Relaxed structures: Pnma NdRhO3(100) on Pnma GdAlO3(001)

1 cell of NdRhO3(100) on 1 of GdAlO3(001), with [001] along [100]; the film is strained by −1.2% and −4.7% in the plane and +3.6% along its normal. The learned potential PET-MAD placed the film on the substrate, for up to three pairs of terminations. DFT then relaxed up to 6 Å on each side of the interface, with the rest of the substrate held and the rest of the film rigid, and the same atoms of each slab alone.

The interface (14 Al, 14 Gd, 16 Nd, 90 O and 16 Rh atoms), relaxed in r2SCAN+rVV10:
150
Lattice="5.2782 0 0 0 7.4027 0 0 0 56" pbc="T T F"
O 1.695 0.127 7.208
O 1.694 3.576 7.207
O 5.275 5.552 7.751
Gd 2.723 1.854 8.042
Gd 2.411 5.554 8.008
Al 0.14 3.751 8.177
Al 0.14 7.353 8.178
O 5.061 1.851 8.253
O 3.755 3.978 9.137
O 3.757 7.125 9.139
O 1.065 3.982 9.725
O 1.066 7.119 9.724
O 2.49 1.85 10.256
Gd 4.994 5.552 10.617
Al 2.64 0.002 10.684
Al 2.64 3.698 10.684
Gd 0.226 1.851 10.752
O 2.766 5.551 11.109
O 4.163 0.331 11.774
O 4.163 3.369 11.774
O 1.548 0.32 12.217
O 1.548 3.381 12.217
O 0.082 5.552 12.882
Gd 2.854 1.851 13.229
Al 0 0 13.279
Al 0 3.701 13.279
Gd 2.424 5.552 13.328
O 5.196 1.851 13.676
O 3.769 4.001 14.397
O 3.769 7.103 14.397
O 1.13 4.001 14.768
O 1.13 7.103 14.768
O 2.557 1.851 15.489
Gd 5.063 5.552 15.836
Al 2.639 0 15.886
Gd 0.215 1.851 15.936
Al 2.639 3.701 15.886
O 2.721 5.552 16.283
O 4.148 0.3 17.004
O 4.148 3.401 17.004
O 1.509 0.3 17.375
O 1.509 3.401 17.375
O 0.082 5.552 18.096
Gd 2.854 1.851 18.444
Al 0 0 18.493
Al 0 3.701 18.493
Gd 2.424 5.552 18.543
O 5.196 1.851 18.89
O 3.766 4.006 19.593
O 3.767 7.098 19.594
O 1.124 3.957 19.983
O 1.125 7.148 19.983
O 2.63 1.851 20.74
Gd 5.068 5.552 21.042
Al 2.642 0.015 21.085
Al 2.642 3.687 21.085
Gd 0.179 1.851 21.195
O 2.626 5.552 21.401
O 4.181 0.077 22.177
O 4.182 3.624 22.177
O 1.536 0.302 22.611
O 1.537 3.399 22.611
O 0.242 5.552 23.547
Gd 2.525 5.552 23.602
Al 0.003 0.075 23.688
Al 0.003 3.627 23.688
O 4.998 1.851 23.829
Gd 2.705 1.85 23.938
O 3.745 4.041 24.798
O 3.745 7.063 24.799
O 1.121 0.189 25.268
O 1.121 3.512 25.268
Nd 5.171 5.552 26.1
O 3.27 1.851 26.165
Rh 2.707 0 26.546
Rh 2.706 3.701 26.546
O 2.076 5.552 26.779
Nd 0.222 1.851 26.853
O 4.393 4.051 27.698
O 4.393 7.053 27.699
O 1.724 0.39 28.311
O 1.725 3.31 28.31
Nd 2.843 5.551 29.035
O 4.691 1.851 29.115
Rh 0.054 0.011 29.487
Rh 0.055 3.691 29.486
O 0.693 5.552 29.771
Nd 2.544 1.85 29.984
O 3.648 4.063 30.672
O 3.647 7.04 30.671
O 1.012 0.303 31.318
O 1.018 3.394 31.313
Nd 5.172 5.551 32.005
O 3.358 1.851 32.199
Rh 2.714 0 32.493
Rh 2.713 3.702 32.496
O 2.072 5.552 32.789
Nd 0.256 1.851 32.983
O 4.409 4.009 33.673
O 4.413 7.094 33.673
O 1.776 0.306 34.333
O 1.769 3.394 34.33
Nd 2.894 5.552 35.021
O 4.709 1.85 35.214
Rh 0.076 0.001 35.508
Rh 0.072 3.7 35.512
O 0.716 5.552 35.805
Nd 2.532 1.851 36
O 3.653 4.007 36.688
O 3.657 7.097 36.69
O 1.018 3.394 37.345
O 1.012 0.303 37.35
Nd 5.172 5.551 38.037
O 3.358 1.851 38.231
Rh 2.714 0 38.526
Rh 2.713 3.702 38.528
O 2.072 5.552 38.822
Nd 0.256 1.851 39.016
O 4.409 4.009 39.705
O 4.413 7.094 39.705
O 1.776 0.306 40.365
O 1.769 3.394 40.362
Nd 2.894 5.552 41.054
O 4.709 1.85 41.246
Rh 0.076 0.001 41.54
Rh 0.072 3.7 41.545
O 0.716 5.552 41.837
Nd 2.532 1.851 42.032
O 3.653 4.007 42.72
O 3.657 7.097 42.722
O 1.012 0.303 43.383
O 1.018 3.394 43.377
Nd 5.204 5.552 44.093
O 3.297 1.85 44.312
Rh 2.704 3.707 44.633
Rh 2.703 7.394 44.631
O 2.108 5.551 44.996
Nd 0.25 1.851 45.066
O 4.389 4.034 45.733
O 4.389 7.072 45.73
O 1.749 0.344 46.449
O 1.748 3.351 46.448
O 4.697 1.849 47.329
Nd 2.817 5.55 47.358
Rh 5.22 3.765 47.583
Rh 5.221 7.334 47.58
O 0.515 5.551 48.011
Nd 2.56 1.85 48.214
O 3.66 3.822 48.749
O 3.658 7.28 48.745

The strained slab of Pnma NdRhO3(100) alone (16 Nd, 48 O and 16 Rh atoms), relaxed in r2SCAN+rVV10:
80
Lattice="5.2782 0 0 0 7.4027 0 0 0 38.4" pbc="T T F"
O 0.846 0.131 7.624
O 0.846 3.567 7.623
Nd 5.049 5.55 8.145
O 3.071 1.849 8.332
Rh 2.433 0.045 8.744
Rh 2.433 3.653 8.743
Nd 0.014 1.849 9.006
O 1.804 5.55 9.089
O 4.29 4.083 9.864
O 4.29 7.017 9.865
O 1.707 0.363 10.565
O 1.707 3.334 10.564
Nd 2.821 5.55 11.211
O 4.645 1.849 11.296
Rh 0.012 3.705 11.637
Rh 0.011 7.396 11.638
O 0.645 5.55 11.963
Nd 2.521 1.849 12.197
O 3.622 4.056 12.862
O 3.621 7.044 12.861
O 0.978 0.302 13.502
O 0.984 3.393 13.497
Nd 5.138 5.549 14.189
O 3.323 1.849 14.383
Rh 2.679 3.7 14.68
Rh 2.68 7.402 14.677
O 2.038 5.551 14.973
Nd 0.222 1.849 15.167
O 4.375 4.007 15.857
O 4.378 7.093 15.857
O 1.742 0.305 16.517
O 1.734 3.392 16.514
Nd 2.86 5.551 17.205
O 4.674 1.849 17.398
Rh 0.041 0 17.692
Rh 0.038 3.699 17.696
O 0.682 5.55 17.989
Nd 2.498 1.849 18.184
O 3.619 4.005 18.872
O 3.623 7.096 18.874
O 0.978 0.302 19.534
O 0.984 3.393 19.529
Nd 5.138 5.549 20.221
O 3.323 1.849 20.415
Rh 2.679 3.7 20.712
Rh 2.68 7.402 20.709
O 2.038 5.551 21.006
Nd 0.222 1.849 21.2
O 4.375 4.007 21.889
O 4.378 7.093 21.889
O 1.742 0.305 22.549
O 1.734 3.392 22.546
Nd 2.86 5.551 23.238
O 4.674 1.849 23.43
Rh 0.041 0 23.724
Rh 0.038 3.699 23.729
O 0.682 5.55 24.021
Nd 2.498 1.849 24.216
O 3.619 4.005 24.904
O 3.623 7.096 24.906
O 0.978 0.302 25.567
O 0.984 3.393 25.561
Nd 5.169 5.55 26.277
O 3.263 1.848 26.496
Rh 2.669 3.705 26.816
Rh 2.669 7.393 26.814
Nd 0.216 1.849 27.25
O 2.074 5.549 27.18
O 4.355 4.032 27.917
O 4.355 7.071 27.913
O 1.715 0.343 28.633
O 1.713 3.349 28.632
O 4.662 1.847 29.513
Nd 2.783 5.549 29.542
Rh 5.186 3.764 29.766
Rh 5.186 7.332 29.764
O 0.48 5.549 30.195
Nd 2.526 1.848 30.398
O 3.625 3.82 30.933
O 3.623 7.278 30.929

The interface (14 Al, 14 Gd, 16 Nd, 90 O and 16 Rh atoms), relaxed in r2SCAN+rVV10:
150
Lattice="5.2782 0 0 0 7.4027 0 0 0 56" pbc="T T F"
O 3.378 0.113 7.128
O 1.691 3.63 7.199
O 0.135 5.649 7.717
Gd 2.456 5.678 8.036
Gd 2.731 1.985 8.096
Al 0.186 3.82 8.189
Al 4.938 7.352 8.158
O 5.171 1.842 8.322
O 3.771 4.01 9.076
O 3.861 6.978 9.512
O 1.198 7.168 9.504
O 1.074 3.962 9.769
O 2.558 1.867 10.324
Gd 5.085 5.562 10.718
Gd 0.225 1.841 10.767
Al 2.645 3.71 10.759
Al 2.641 7.399 10.767
O 2.719 5.529 11.21
O 4.194 3.397 11.806
O 4.126 0.362 11.919
O 1.488 0.312 12.211
O 1.554 3.372 12.287
O 0.082 5.552 12.955
Gd 2.854 1.851 13.303
Al 0 0 13.352
Al 0 3.701 13.352
Gd 2.424 5.552 13.402
O 5.196 1.851 13.749
O 3.769 4.001 14.47
O 3.769 7.103 14.47
O 1.13 4.001 14.841
O 1.13 7.103 14.841
O 2.557 1.851 15.563
Gd 5.063 5.552 15.91
Al 2.639 0 15.96
Gd 0.215 1.851 16.009
Al 2.639 3.701 15.96
O 2.721 5.552 16.356
O 4.148 0.3 17.078
O 4.148 3.401 17.078
O 1.509 0.3 17.449
O 1.509 3.401 17.449
O 0.082 5.552 18.17
Gd 2.854 1.851 18.517
Al 0 0 18.567
Al 0 3.701 18.567
Gd 2.424 5.552 18.616
O 5.196 1.851 18.963
O 3.767 4.007 19.666
O 3.767 7.097 19.667
O 1.124 3.953 20.056
O 1.125 7.151 20.056
O 2.636 1.851 20.816
Gd 5.069 5.552 21.113
Al 2.642 0.015 21.158
Al 2.642 3.687 21.158
Gd 0.178 1.851 21.27
O 2.62 5.552 21.468
O 4.182 0.068 22.251
O 4.182 3.634 22.251
O 1.537 0.303 22.685
O 1.538 3.398 22.685
O 0.249 5.553 23.626
Gd 2.531 5.552 23.67
Al 0.004 0.074 23.762
Al 0.004 3.628 23.762
O 4.995 1.851 23.892
Gd 2.702 1.851 24.015
O 3.746 4.041 24.873
O 3.746 7.064 24.873
O 1.121 0.196 25.344
O 1.12 3.506 25.343
O 3.273 1.851 26.241
Nd 5.172 5.552 26.174
Rh 2.707 0.001 26.621
Rh 2.707 3.7 26.62
Nd 0.223 1.851 26.932
O 2.076 5.552 26.852
O 4.394 4.051 27.773
O 4.394 7.053 27.774
O 1.725 0.39 28.387
O 1.726 3.312 28.386
Nd 2.844 5.552 29.109
O 4.691 1.851 29.193
Rh 0.054 0.011 29.563
Rh 0.055 3.691 29.562
O 0.694 5.553 29.847
Nd 2.544 1.851 30.06
O 3.648 4.064 30.748
O 3.647 7.04 30.746
O 1.012 0.304 31.394
O 1.018 3.395 31.389
Nd 5.172 5.551 32.081
O 3.357 1.852 32.275
Rh 2.714 0.001 32.569
Rh 2.713 3.702 32.572
O 2.072 5.553 32.865
Nd 0.256 1.852 33.059
O 4.409 4.01 33.749
O 4.412 7.095 33.749
O 1.776 0.307 34.408
O 1.769 3.394 34.405
Nd 2.894 5.553 35.097
O 4.708 1.851 35.29
Rh 0.076 0.002 35.584
Rh 0.072 3.701 35.588
O 0.716 5.552 35.881
Nd 2.532 1.851 36.076
O 3.653 4.007 36.764
O 3.657 7.098 36.765
O 1.012 0.304 37.426
O 1.018 3.395 37.421
Nd 5.172 5.551 38.113
O 3.357 1.852 38.307
Rh 2.714 0.001 38.601
Rh 2.713 3.702 38.604
O 2.072 5.553 38.897
Nd 0.256 1.852 39.092
O 4.409 4.01 39.781
O 4.412 7.095 39.781
O 1.776 0.307 40.441
O 1.769 3.394 40.438
Nd 2.894 5.553 41.13
O 4.708 1.851 41.322
Rh 0.076 0.002 41.616
Rh 0.072 3.701 41.62
O 0.716 5.552 41.913
Nd 2.532 1.851 42.108
O 3.653 4.007 42.796
O 3.657 7.098 42.798
O 1.012 0.304 43.458
O 1.018 3.395 43.453
Nd 5.204 5.553 44.168
O 3.297 1.85 44.388
Rh 2.704 3.708 44.708
Rh 2.703 7.395 44.706
Nd 0.25 1.851 45.142
O 2.108 5.551 45.072
O 4.389 4.034 45.809
O 4.389 7.073 45.805
O 1.749 0.345 46.525
O 1.748 3.351 46.524
O 4.697 1.849 47.405
Nd 2.817 5.551 47.433
Rh 5.22 3.766 47.658
Rh 5.221 7.334 47.656
O 0.515 5.551 48.087
Nd 2.56 1.851 48.29
O 3.66 3.822 48.825
O 3.658 7.28 48.82

The interface (14 Al, 14 Gd, 16 Nd, 90 O and 16 Rh atoms), relaxed in r2SCAN+rVV10:
150
Lattice="5.2782 0 0 0 7.4027 0 0 0 56" pbc="T T F"
O 3.378 0.113 7.105
O 1.691 3.63 7.176
O 0.135 5.649 7.694
Gd 2.456 5.678 8.013
Gd 2.731 1.985 8.073
Al 4.938 7.352 8.135
Al 0.186 3.82 8.166
O 5.171 1.842 8.299
O 3.771 4.01 9.053
O 3.861 6.978 9.489
O 1.198 7.168 9.481
O 1.074 3.962 9.746
O 2.558 1.867 10.301
Gd 0.225 1.841 10.744
Al 2.645 3.71 10.736
Gd 5.085 5.562 10.695
Al 2.641 7.399 10.744
O 2.719 5.529 11.187
O 4.194 3.397 11.783
O 4.126 0.362 11.896
O 1.488 0.312 12.188
O 1.554 3.372 12.264
O 0.082 5.552 12.932
Al 0 0 13.329
Gd 2.854 1.851 13.28
Al 0 3.701 13.329
Gd 2.424 5.552 13.379
O 5.196 1.851 13.726
O 3.769 4.001 14.447
O 3.769 7.103 14.447
O 1.13 4.001 14.818
O 1.13 7.103 14.818
O 2.557 1.851 15.54
Al 2.639 0 15.936
Al 2.639 3.701 15.936
Gd 5.063 5.552 15.887
Gd 0.215 1.851 15.986
O 2.721 5.552 16.333
O 4.148 0.3 17.054
O 4.148 3.401 17.054
O 1.509 0.3 17.426
O 1.509 3.401 17.426
O 0.082 5.552 18.147
Al 0 0 18.544
Gd 2.854 1.851 18.494
Al 0 3.701 18.544
Gd 2.424 5.552 18.593
O 5.196 1.851 18.941
O 3.766 4.005 19.642
O 3.767 7.099 19.643
O 1.125 3.953 20.035
O 1.126 7.151 20.035
O 2.64 1.851 20.793
Al 2.646 0.015 21.134
Al 2.646 3.687 21.134
Gd 5.072 5.552 21.089
Gd 0.179 1.851 21.25
O 2.623 5.552 21.443
O 4.192 0.059 22.226
O 4.192 3.643 22.226
O 1.546 0.303 22.667
O 1.546 3.399 22.667
O 0.265 5.552 23.613
Gd 2.546 5.552 23.641
Al 0.012 0.076 23.739
Al 0.012 3.626 23.74
O 4.993 1.851 23.854
Gd 2.703 1.85 24.006
O 3.754 4.041 24.851
O 3.754 7.063 24.85
O 1.13 0.213 25.327
O 1.13 3.489 25.327
Nd 5.183 5.552 26.148
O 3.295 1.851 26.23
Rh 2.719 0.002 26.601
Rh 2.72 3.699 26.601
O 2.085 5.552 26.829
Nd 0.239 1.851 26.927
O 4.408 4.054 27.755
O 4.408 7.051 27.754
O 1.743 0.39 28.371
O 1.743 3.313 28.371
Nd 2.861 5.553 29.085
O 4.706 1.851 29.183
Rh 0.071 0.009 29.546
Rh 0.07 3.693 29.547
O 0.711 5.552 29.829
Nd 2.56 1.851 30.044
O 3.663 4.067 30.73
O 3.664 7.038 30.731
O 1.035 0.307 31.371
O 1.029 3.398 31.376
Nd 5.189 5.553 32.063
O 3.374 1.851 32.257
Rh 2.73 0 32.554
Rh 2.731 3.701 32.551
O 2.089 5.552 32.847
Nd 0.273 1.851 33.041
O 4.429 4.01 33.731
O 4.426 7.096 33.731
O 1.785 0.308 34.388
O 1.793 3.396 34.391
Nd 2.911 5.552 35.079
O 4.725 1.852 35.272
Rh 0.089 0.001 35.57
Rh 0.092 3.7 35.566
O 0.733 5.553 35.863
Nd 2.549 1.851 36.058
O 3.674 4.007 36.748
O 3.67 7.098 36.746
O 1.035 0.307 37.403
O 1.029 3.398 37.408
Nd 5.189 5.553 38.095
O 3.374 1.851 38.289
Rh 2.73 0 38.586
Rh 2.731 3.701 38.583
O 2.089 5.552 38.879
Nd 0.273 1.851 39.074
O 4.429 4.01 39.763
O 4.426 7.096 39.763
O 1.785 0.308 40.42
O 1.793 3.396 40.423
Nd 2.911 5.552 41.112
O 4.725 1.852 41.304
Rh 0.089 0.001 41.602
Rh 0.092 3.7 41.598
O 0.733 5.553 41.895
Nd 2.549 1.851 42.09
O 3.674 4.007 42.78
O 3.67 7.098 42.778
O 1.035 0.307 43.435
O 1.029 3.398 43.441
Nd 5.212 5.552 44.177
O 3.319 1.852 44.352
Rh 2.737 7.385 44.641
Rh 2.713 3.719 44.688
Nd 0.229 1.864 45.112
O 2.13 5.565 45.094
O 4.404 3.978 45.798
O 4.383 7.009 45.871
O 1.867 0.555 46.344
O 1.803 3.416 46.531
Nd 2.923 5.563 47.467
Rh 0.458 7.241 47.545
O 4.969 1.707 47.575
Rh 0.017 3.683 47.647
O 0.381 5.478 48.108
Nd 2.685 1.922 48.227
O 3.725 3.864 48.845
O 1.996 7.26 48.86

The strained slab of Pnma NdRhO3(100) alone (16 Nd, 48 O and 16 Rh atoms), relaxed in r2SCAN+rVV10:
80
Lattice="5.2782 0 0 0 7.4027 0 0 0 38.4" pbc="T T F"
O 4.561 0.073 7.524
O 0.948 3.463 7.591
O 2.97 1.904 8.233
Nd 5.268 5.459 8.257
Rh 2.994 0.131 8.796
Rh 2.528 3.654 8.758
Nd 0.144 1.773 8.928
O 2.159 5.647 8.901
O 4.329 3.993 9.831
O 4.39 6.81 10.032
O 1.662 0.438 10.452
O 1.723 3.413 10.566
O 4.651 1.841 11.236
Nd 2.784 5.54 11.236
Rh 5.277 3.691 11.634
Rh 0.029 0.019 11.681
O 0.635 5.553 11.975
Nd 2.511 1.84 12.166
O 3.619 4.049 12.858
O 3.611 7.044 12.863
O 0.984 0.305 13.499
O 0.978 3.396 13.505
Nd 5.138 5.551 14.191
O 3.324 1.848 14.386
Rh 2.68 3.699 14.68
Rh 2.679 7.4 14.683
O 2.038 5.55 14.976
Nd 0.222 1.848 15.17
O 4.379 4.008 15.86
O 4.375 7.093 15.859
O 1.735 0.306 16.516
O 1.742 3.393 16.519
Nd 2.86 5.55 17.208
O 4.675 1.849 17.4
Rh 0.042 3.698 17.695
Rh 0.038 7.402 17.699
O 0.682 5.55 17.992
Nd 2.498 1.849 18.187
O 3.623 4.005 18.876
O 3.619 7.095 18.875
O 0.984 0.305 19.532
O 0.978 3.396 19.537
Nd 5.138 5.551 20.224
O 3.324 1.848 20.418
Rh 2.68 3.699 20.712
Rh 2.679 7.4 20.715
O 2.038 5.55 21.008
Nd 0.222 1.848 21.202
O 4.379 4.008 21.892
O 4.375 7.093 21.892
O 1.735 0.306 22.549
O 1.742 3.393 22.552
Nd 2.86 5.55 23.24
O 4.675 1.849 23.433
Rh 0.042 3.698 23.727
Rh 0.038 7.402 23.731
O 0.682 5.55 24.024
Nd 2.498 1.849 24.219
O 3.623 4.005 24.909
O 3.619 7.095 24.907
O 0.984 0.305 25.564
O 0.978 3.396 25.569
Nd 5.162 5.55 26.306
O 3.268 1.849 26.481
Rh 2.663 3.716 26.816
Rh 2.686 7.382 26.77
Nd 0.178 1.861 27.241
O 2.08 5.562 27.223
O 4.353 3.976 27.927
O 4.333 7.007 28
O 1.817 0.553 28.473
O 1.752 3.413 28.66
Nd 2.872 5.56 29.596
O 4.919 1.704 29.704
Rh 0.407 7.239 29.674
Rh 5.244 3.681 29.776
O 0.33 5.475 30.237
Nd 2.634 1.92 30.356
O 3.675 3.862 30.974
O 1.945 7.258 30.989
